Relaxed structures: amorphous Sb36As28Se36

A learned potential made each cell by melting and quenching, and DFT then relaxed it at 0 K.

A cell of the glass, with its volume free (28 As, 36 Sb and 36 Se atoms), relaxed in r2SCAN+rVV10:
100
Lattice="14.2584 0 0 0 14.2584 0 0 0 14.2584" pbc="T T T"
Se 1.89 9.471 0.02
Se 10.806 12.325 0.567
Se 6.934 10.248 0.909
As 9.111 1.105 0.975
As 11.527 1.441 1.132
Sb 13.27 11.617 1.062
As 2.927 2.45 1.174
As 0.567 1.836 1.256
Se 13.641 5.584 1.318
Sb 4.675 11.611 1.27
Se 5.774 14.001 1.322
As 12.644 9.058 1.633
Se 10.095 6.451 1.804
Sb 7.592 6.505 2.027
Sb 0.877 8.207 1.963
Sb 3.28 4.818 2.369
Se 2.234 13.339 2.38
Se 6.895 4.167 2.777
Sb 4.028 0.842 3.022
As 11.69 3.005 3.114
Se 4.466 7.971 3.112
Sb 6.786 9.286 3.32
Se 12.932 12.938 3.328
Sb 0.563 4.968 3.536
Sb 8.07 1.465 3.621
As 14.107 2.386 3.553
Se 9.927 10.369 3.55
Se 5.106 11.474 4.05
Se 8.059 13.042 3.963
Se 1.246 10.096 4.174
Sb 12.073 9.141 4.286
Sb 10.836 6.501 4.501
Sb 0.918 12.751 4.561
As 10.503 1.616 4.835
As 10.096 12.302 4.964
Sb 3.641 9.527 5.112
Se 8.302 6.807 5.228
Se 2.496 6.71 5.808
As 6.49 2.338 5.886
Sb 2.78 3.393 6.094
Se 2.956 0.77 6.214
As 9.841 3.527 6.346
Sb 4.99 6.088 6.367
As 5.316 0.248 6.517
Se 13.272 2.591 6.661
Se 9.459 11.043 7.005
Se 13.345 12.131 7.109
Se 11.263 7.728 7.15
Sb 0.202 6.088 7.262
Se 2.769 11.521 7.313
Sb 8.772 7.864 7.641
As 8.733 14.24 7.598
As 8.121 2.38 7.75
Sb 0.584 10.085 7.79
As 0.833 3.545 7.923
As 4.635 3.949 7.944
As 11.49 3.124 8.231
Se 5.288 7.966 8.175
Sb 6.334 11.11 8.609
Sb 11.332 11.632 8.724
As 10.888 0.042 8.796
Se 8.316 5.475 8.826
As 5.347 0.871 8.908
As 12.155 5.496 8.931
As 1.261 0.312 9.352
Se 1.306 6.91 9.484
As 3.814 11.319 9.482
As 7.199 13.566 9.452
As 3.577 13.753 9.944
Sb 3.555 4.739 10.376
As 13.937 12.895 10.389
Sb 5.644 6.706 10.471
Sb 12.676 8.819 10.528
Sb 0.907 10.517 10.622
Sb 10.025 5.809 10.744
Se 9.622 8.324 10.843
Sb 14.079 5.18 10.887
As 1.391 1.746 11.422
Se 5.656 3.377 11.392
Sb 6.695 10.054 11.351
Sb 10.682 0.126 11.492
Se 11.973 2.417 11.472
Se 3.956 8.49 11.555
Sb 7.967 1.204 11.651
Se 8.982 11.58 11.664
Sb 3.667 0.568 12.437
Se 13.12 7.019 12.414
Se 12.402 10.609 12.365
Se 5.377 12.036 12.508
Sb 14.242 14.125 12.78
Se 2.21 12.854 13.314
Sb 10.166 10.077 13.547
Sb 7.716 13.211 13.468
As 8.572 2.899 13.675
Se 6.929 6.262 13.694
Sb 11.64 3.607 13.78
Sb 6.044 3.811 14.043
As 0.082 3.783 14.075
Se 2.891 5.746 14.183
Sb 4.204 8.02 14.159

A cell of the glass, with its volume free (28 As, 36 Sb and 36 Se atoms), relaxed in r2SCAN+rVV10:
100
Lattice="14.255 0 0 0 14.255 0 0 0 14.255" pbc="T T T"
Sb 4.191 7.202 0.045
Se 4.608 3.656 0.459
As 12.069 5.144 0.612
Sb 10.05 1.803 0.803
Sb 9.225 7.761 1.039
Se 13.747 2.243 1.11
As 8.333 5.201 1.123
Se 11.801 7.423 1.297
Se 7.508 1.3 1.467
Se 3.082 10.172 1.668
Se 6.977 10.428 1.714
Sb 12.638 13.089 1.702
Sb 0.027 4.63 2.011
Sb 4.891 12.044 1.972
Se 2.178 13.922 1.989
As 10.335 4.178 2.098
Se 11.249 10.942 2.264
Se 5.816 6.843 2.736
As 10.983 0.565 3.019
As 4.608 1.963 3.248
Se 0.223 8.247 3.249
Sb 9.138 12.948 3.485
Sb 0.748 1.204 3.562
Se 9.123 8.047 3.664
Se 2.555 3.128 3.82
Sb 3.472 6.671 3.798
Sb 6.713 9.023 3.849
Sb 8.344 2.729 4.08
Sb 2.4 9.418 4.063
Sb 12.517 9.704 4.28
Se 5.891 3.64 4.5
Se 13.471 4.157 4.494
Se 4.955 11.997 4.534
As 14.18 11.764 4.556
As 7.71 0.339 5.143
Sb 11.617 5.776 5.29
Sb 4.728 0.238 5.384
Se 1.996 14.128 5.628
Sb 12.631 13.623 5.748
As 10.383 12.193 5.833
Se 9.886 3.883 6.033
As 4.482 6.445 6.264
Sb 7.195 6.321 6.409
Se 7.573 10.594 6.79
Sb 2.272 4.717 7.04
Sb 0.874 11.109 7.001
As 9.201 14.064 7.029
Se 4.222 8.678 7.145
As 13.388 9.093 7.103
As 3.953 2.639 7.356
Se 0.204 2.991 7.732
Se 3.763 12.238 7.883
Sb 1.883 1.018 8.104
Sb 8.208 2.794 8.191
Se 10.241 7.675 8.202
Sb 6.645 8.654 8.199
As 13.439 12.802 8.223
Sb 12.185 5.905 8.318
As 5.493 13.867 8.495
Sb 11.799 10.682 8.568
Se 6.891 5.041 8.691
Sb 7.768 12.413 8.679
As 0.027 7.632 8.879
Sb 12.021 1.675 9.205
Se 2.987 5.599 9.455
As 10.297 3.711 9.559
Sb 4.487 3.477 9.886
Se 10.694 13.844 10.124
Se 7.256 1.358 10.242
Sb 2.973 8.958 10.223
As 5.257 10.493 10.297
As 1.089 10.914 10.408
Sb 3.986 12.829 10.454
Sb 9.109 7.208 10.589
As 13.459 9.273 10.64
Sb 0.651 4.112 10.66
Se 2.41 2.191 10.909
As 8.992 9.897 11.107
Se 13.083 2.3 11.527
As 9.245 0.827 11.553
Se 11.299 6.561 11.804
Sb 10.596 3.995 12.293
As 12.311 11.404 12.324
Sb 6.671 10.132 12.54
Se 7.92 13.237 12.472
Se 0.572 13.847 12.554
As 3.828 4.966 12.809
Se 6.326 7.56 12.83
Se 2.651 8.791 12.842
As 1.596 11.673 12.816
Se 8.125 4.64 13.022
Se 1.443 4.986 13.107
Sb 0.082 8.122 13.121
As 10.351 10.121 13.17
Se 4.431 14.203 13.355
Sb 6.153 1.912 13.491
As 11.489 13.444 13.553
As 13.964 10.659 14.039
Sb 2.109 1.156 14.069
As 9.386 12.241 14.16

A cell of the glass, with its volume free (28 As, 36 Sb and 36 Se atoms), relaxed in r2SCAN+rVV10:
100
Lattice="14.2788 0 0 0 14.2788 0 0 0 14.2788" pbc="T T T"
Sb 13.02 8.911 -0.001
Se 7.175 13.9 0.12
Sb 4.316 6.537 0.648
As 2.946 13.706 0.851
Sb 1.144 1.4 1.078
As 0.108 5.666 1.053
Se 8.093 9.913 1.16
As 9.671 6.33 1.336
As 0.869 8.016 1.338
Sb 1.135 11.833 1.374
Sb 11.219 13.085 1.399
As 2.36 4.764 1.557
As 7.662 2.52 1.699
As 5.532 3.772 1.661
Sb 6.104 11.526 1.699
As 11.017 4.319 1.944
Sb 11.555 7.997 2.306
Se 12.3 0.889 2.39
Se 4.474 9.737 2.861
Se 12.196 11.481 3.245
Sb 7.903 7.043 3.314
As 9.225 3.448 3.425
Sb 12.949 5.687 3.386
Se 7.454 12.201 3.837
Sb 14.217 13.02 3.762
Sb 3.623 11.736 4.334
Sb 9.687 0.971 4.366
Sb 1.996 3.649 4.426
Se 3.184 1.24 4.494
Se 9.429 8.768 4.482
Se 1.826 6.819 4.597
Se 13.866 2.772 4.82
Se 1.226 10.836 4.783
Se 5.168 4.566 5.049
Sb 4.305 7.066 5.212
Sb 7.179 9.99 5.202
Se 7.123 1.158 5.319
Sb 8.278 5.177 5.536
Se 12.962 8.769 5.719
Se 10.861 5.498 5.866
Sb 4.589 2.232 6.427
Se 4.429 10.787 6.576
Se 12.581 13.701 6.641
As 10.464 2.167 6.664
Se 8.735 11.444 6.795
Sb 0.902 8.088 6.938
Sb 0.285 1.329 6.962
Sb 10.991 7.754 7.114
Se 2.46 3.587 7.37
Se 7.576 7.278 7.37
Sb 6.197 12.776 7.425
Sb 7.907 2.509 7.458
Se 3.787 7.4 7.776
Sb 1.607 12.189 7.823
As 10.616 0.07 7.925
As 0.002 5.712 7.872
Sb 13.117 11.227 8.152
Se 3.998 14.204 8.476
Se 13.268 2.837 8.61
Sb 5.761 5.931 8.585
Se 12.352 6.552 9.03
Sb 8.5 10.016 9.038
Se 7.716 0.298 9.078
Se 6.176 11.149 9.51
Se 0.113 9.127 9.615
Se 0.961 13.987 9.704
Sb 2.454 10.276 9.885
Sb 1.677 5.991 10.013
Sb 11.775 1.269 10.121
Sb 2.339 3.144 10.073
As 5.075 3.145 10.055
Se 10.06 11.817 10.128
Se 9.468 3.043 10.226
As 13.126 12.967 10.223
Sb 5.482 0.541 10.527
Sb 9.322 5.501 11.024
Se 5.645 7.17 11.019
Se 8.785 8.869 11.912
Se 12.871 3.959 12.036
As 12.734 7.408 12.073
As 13.535 11.294 12.079
As 0.267 5.726 12.315
As 4.133 5.753 12.296
As 1.709 11.249 12.295
As 5.657 3.833 12.361
As 7.053 12.496 12.404
Sb 2.408 13.873 12.444
Sb 8.288 1.261 12.464
Sb 9.578 11.429 12.679
Se 10.485 14.221 12.664
As 11.306 5.543 12.949
Se 5.407 10.814 12.947
As 14.264 0.613 13.064
As 7.734 5.04 13.191
Sb 6.823 8.671 13.534
Se 2.408 8.1 13.773
As 2.477 3.248 13.906
As 9.1 3.224 14.056
As 13.467 12.812 14.063
As 4.764 2.315 14.168

A cell of the glass, with its volume free (28 As, 36 Sb and 36 Se atoms), relaxed in r2SCAN+rVV10:
100
Lattice="14.2883 0 0 0 14.2883 0 0 0 14.2883" pbc="T T T"
Se 8.458 9.14 0.148
Sb 3.913 4.732 0.176
Sb 2.958 11.561 0.263
Se 4.674 1.092 0.558
Sb 1.461 1.766 0.559
Se 13.269 2.678 0.568
As 14.134 9.179 0.595
Se 11.924 10.269 0.654
Sb 11.515 6.254 0.891
Sb 6.25 2.845 1.638
As 13.966 6.935 1.559
Sb 5.187 12.904 1.622
Se 8.53 1.527 1.785
Se 0.203 13.114 1.759
Se 2.203 4.137 2.173
Sb 11.59 3.356 2.468
Sb 10.782 13.147 2.607
Se 5.581 10.151 2.689
Se 5.239 6.443 2.856
As 10.909 7.672 3.159
Sb 8.113 10.249 3.332
Sb 2.718 6.649 3.444
Sb 8.078 13.868 3.484
As 8.434 7.539 3.629
Se 3.683 13.357 3.722
As 11.886 0.962 3.849
Sb 13.838 10.638 3.878
Se 13.387 4.46 4.045
Se 2.384 9.503 4.024
As 5.723 2.582 4.223
Sb 0.199 0.497 4.299
Sb 3.074 2.687 4.381
Se 11.262 11.429 4.441
Se 9.704 3.977 4.751
As 6.039 5.033 4.765
Sb 4.281 11.085 4.885
Sb 11.506 5.908 5.181
Se 13.3 8.755 5.719
Se 8.577 0.569 5.843
As 14.055 12.539 5.798
Sb 3.585 5.187 5.869
Se 7.654 10.845 5.867
Sb 10.759 1.938 6.095
As 8.744 7.247 6.059
As 2.068 12.21 6.589
Sb 1.338 8.129 6.719
Sb 9.773 9.633 6.732
As 3.747 1.036 6.938
Se 14.287 1.465 6.899
Sb 0.154 4.053 7.154
Se 6.579 7.452 7.166
As 5.527 13.635 7.26
Se 6.609 3.69 7.479
Se 10.699 12.631 7.661
Se 12.017 4.361 8.098
As 1.752 10.364 8.192
Sb 12.765 11.185 8.38
As 2.272 13.894 8.397
Sb 4.192 3.195 8.578
As 4.22 10.312 8.556
As 7.286 5.717 8.714
Sb 7.123 0.896 8.799
Se 14.161 7.346 8.808
Se 9.126 9.245 9.218
As 4.328 12.722 9.244
Se 1.12 3.666 9.591
Sb 12.372 2.537 9.951
As 9.677 2.417 10.14
Sb 10.789 13.622 10.065
Sb 1.743 6.207 10.166
As 11.331 9.55 10.17
Se 13.367 12.997 10.171
As 5.437 5.902 10.418
Se 5.221 1.662 10.466
Se 7.701 13.167 10.459
Se 11.57 6.276 10.977
As 6.286 8.107 11.144
Sb 3.757 9.309 11.059
Se 1.721 11.473 11.091
As 9.016 4.544 11.324
As 10.681 11.396 11.643
Sb 6.493 4.147 12.237
As 10.212 1.326 12.292
Sb 12.459 4.239 12.348
Sb 2.744 13.395 12.375
As 13.762 8.518 12.528
Sb 8.127 10.807 12.504
Sb 7.692 0.433 12.613
Se 0.411 0.483 12.657
As 11.41 7.844 12.837
Se 4.948 10.879 12.848
Se 2.364 3.313 12.9
As 12.777 11.441 12.945
Sb 0.587 6.139 13.134
As 9.982 3.588 13.354
Sb 6.148 7.941 13.838
Se 2.958 7.103 13.946
Se 7.578 5.764 14.017
Se 8.374 12.758 14.188
Sb 12.732 13.816 14.266

A cell of the glass, with its volume free (28 As, 36 Sb and 36 Se atoms), relaxed in r2SCAN+rVV10:
100
Lattice="14.3073 0 0 0 14.3073 0 0 0 14.3073" pbc="T T T"
As 6.318 2.565 0.33
Se 4.769 6.173 0.275
Sb 7.207 7.252 0.304
Sb 0.816 8.484 0.263
Sb 13.551 11.668 0.945
Sb 4.754 0.409 1.129
Sb 10.702 6.278 1.144
As 6.777 12.874 1.085
Se 0.835 13.853 1.118
Se 2.655 3.015 1.159
As 8.443 1.846 1.291
Se 0.646 6.188 1.385
Se 9.959 8.809 1.393
Sb 4.032 9.472 1.422
As 8.252 5.26 1.725
Se 11.224 12.463 1.767
Sb 4.843 4.162 2.011
Se 6.542 9.481 2.092
Sb 12.727 1.319 2.432
As 3.735 12.092 2.403
Se 13.25 3.717 3.144
Sb 13.338 8.136 3.211
As 7.319 13.478 3.418
As 11.399 6.349 3.739
Sb 1.861 10.853 3.849
Se 10.449 1.12 3.973
Sb 9.723 8.502 3.973
Sb 1.382 2.777 4.212
As 5.375 12.198 4.263
Sb 8.215 5.633 4.392
Se 8.781 11.762 4.448
Sb 11.257 12.604 4.362
Se 5.773 6.572 4.46
Se 4.274 2.025 4.565
Sb 2.473 5.485 4.593
Sb 6.148 9.231 4.681
Se 3.483 9.013 4.825
As 11.882 9.82 4.788
Se 7.675 3.139 4.85
Sb 0.566 7.43 5.496
Se 1.571 12.493 5.82
As 11.351 2.181 5.992
Sb 4.511 14.228 5.981
As 13.476 0.93 6.106
Se 7.072 0.154 6.692
Se 0.585 2.733 6.763
Sb 12.735 6.13 6.867
Sb 6.395 4.033 6.991
Se 2.877 5.265 7.227
Se 7.889 8.359 7.276
Sb 11.683 8.824 7.314
Sb 1.728 10.479 7.568
As 10.04 0.798 7.651
Sb 4.611 7.223 7.738
Se 8.852 4.671 7.827
Se 5.303 11.286 7.772
Se 11.195 12.975 7.835
Se 13.497 10.495 8.241
As 13.118 0.06 8.402
Sb 7.789 10.686 8.484
Sb 6.665 1.685 8.72
As 4.082 0.976 8.986
As 1.264 14.164 9.132
Sb 14.287 6.65 9.23
Sb 8.288 6.672 9.358
Se 11.805 3.66 9.483
Se 5.801 5.806 9.61
Se 3.342 8.652 9.576
As 11.389 1.39 9.72
As 1.93 11.934 9.848
Sb 4.566 12.705 9.864
Sb 0.187 3.863 10.147
As 10.731 10.498 10.383
Se 12.1 7.26 10.476
As 8.174 13.192 10.602
Se 2.905 4.42 10.74
As 7.129 9.522 10.816
Sb 13.112 9.637 11.335
Sb 3.63 1.998 11.512
Sb 0.856 0.903 11.554
As 10.358 12.571 11.707
As 9.109 2.343 11.87
Sb 4.166 7.798 11.926
As 9.361 9.103 11.86
As 6.979 11.637 12.129
Sb 6.894 3.752 12.195
Se 1.533 7.545 12.236
As 7.449 0.538 12.271
Se 8.328 5.885 12.519
Se 13.812 4.251 12.644
Se 13.075 12.343 12.827
Sb 1.627 12.862 13.092
Se 4.239 13.733 13.141
Se 4.355 10.111 13.214
As 9.15 11.118 13.366
Sb 1.826 4.97 13.525
Se 12.639 8.808 13.808
As 10.042 3.022 14.11
Se 11.777 1.36 14.296
As 8.63 14.056 14.303

A cell of the glass, with its volume free (28 As, 36 Sb and 36 Se atoms), relaxed in r2SCAN+rVV10:
100
Lattice="14.3158 0 0 0 14.3158 0 0 0 14.3158" pbc="T T T"
Sb 1.645 7.062 0.229
Se 3.506 10.006 0.192
As 12.124 9.271 0.295
As 10.001 7.912 0.448
Sb 1.253 11.253 0.41
Se 5.123 0.579 0.477
As 4.284 6.07 0.849
As 12.562 13.391 0.803
As 0.314 0.383 1.006
Se 8.452 3.99 0.954
Se 12.184 3.359 1.056
Sb 5.032 11.467 1.795
As 1.239 3.959 1.923
As 14.145 5.979 1.882
Sb 9.292 12.587 1.867
Sb 7.567 6.282 1.984
Se 6.86 9.596 2.148
As 2.06 13.283 2.064
As 4.659 4.181 2.422
Sb 6.407 1.57 2.52
Se 0.247 10.015 2.497
Sb 13.733 2.199 2.812
Sb 10.286 3.733 2.783
Se 11.352 13.924 2.828
Sb 10.247 6.666 3.253
Se 7.392 13.505 3.35
Se 3.014 7.388 3.743
As 2.695 4.142 3.897
Se 6.111 5.352 3.946
As 2.594 1.659 4.022
Sb 0.459 7.356 4.092
Se 4.045 10.961 4.17
Sb 1.53 11.661 4.174
As 4.803 0.713 4.55
As 9.751 9.688 4.58
Se 8.225 2.933 5.117
Sb 12.267 9.75 5.616
Sb 10.087 1.178 5.753
Se 10.096 6.103 5.839
Se 0.577 5.347 5.928
Sb 12.213 3.248 5.978
Sb 8.554 11.745 5.973
Se 5.823 8.239 6.154
Sb 3.318 7.548 6.326
Se 12.604 12.28 6.327
Se 13.709 1.175 6.427
Sb 6 2.307 6.381
As 9.196 8.26 6.545
Sb 1.933 1.721 6.626
Se 2.432 13.491 6.676
Se 4.002 5.104 6.925
As 7.087 0.021 7.199
Sb 6.364 6.114 7.558
Sb 13.328 6.604 7.633
Se 1.265 10.046 7.721
As 11.073 9.157 7.936
Sb 10.519 11.835 8.087
As 9.214 0.716 8.233
Sb 0.451 12.494 8.216
Se 7.633 10.665 8.253
Se 11.992 4.466 8.375
As 5.36 11.594 8.374
Sb 8.898 3.335 8.892
As 5.637 13.936 9.142
As 0.729 3.161 9.405
Se 12.341 0.508 9.55
Se 0.662 6.672 9.642
Se 5.145 6.968 9.709
Se 6.504 2.98 9.82
As 8.924 6.633 9.859
Sb 3.311 3.412 9.976
Se 13.156 10.732 10.167
Sb 1.27 9.759 10.355
Sb 7.106 8.463 10.574
Se 2.416 12.149 10.642
Sb 0.365 0.857 10.739
Sb 4.67 10.703 10.825
Sb 7.617 13.44 10.867
Sb 11.327 7.529 11.021
Sb 13.673 4.695 11.086
As 11.188 13.591 11.245
As 9.775 2.95 11.401
Se 10.034 9.81 11.441
Se 3.659 1.417 11.641
As 3.32 5.517 11.675
Sb 7.351 1.804 12.048
Sb 8.429 5.223 12.114
As 12.962 12.121 12.146
Se 5.841 12.313 12.465
Se 13.717 2.186 12.696
Se 1.3 4.895 12.984
Se 6.502 7.887 13.048
Se 13.456 8.25 12.958
As 10.674 6.162 13.212
As 4.895 4.547 13.325
As 11.02 11.024 13.259
Sb 11.24 0.893 13.461
Sb 3.395 2.388 14.055
Sb 8.003 9.749 14.069
Se 8.824 14.025 14.109
